Relaxed crystal structures

Cr3O8 (Pnnm), relaxed in r2SCAN:
{"group": "Pnnm", "cell": {"a": 7.871, "b": 7.227, "c": 5.387}, "sites": [["Cr", "2a", 0, 0, 0], ["Cr", "4g", 0.3167, 0.3051, 0], ["O", "4g", 0.2193, 0.0962, 0], ["O", "4g", 0.1824, 0.4624, 0], ["O", "8h", 0.4377, 0.3268, 0.2528]]}

CrO2 (C2/m), relaxed in r2SCAN:
{"group": "C2/m", "cell": {"a": 22.407, "b": 2.916, "c": 4.457, "beta": 90.4}, "sites": [["Cr", "2a", 0, 0, 0], ["Cr", "4i", 0.5975, 0, 0.504], ["Cr", "4i", 0.1935, 0, 0.0098], ["O", "4i", 0.5387, 0, 0.1967], ["O", "4i", 0.059, 0, 0.6985], ["O", "4i", 0.1357, 0, 0.3049], ["O", "4i", 0.6581, 0, 0.8], ["O", "4i", 0.7344, 0, 0.2036]]}
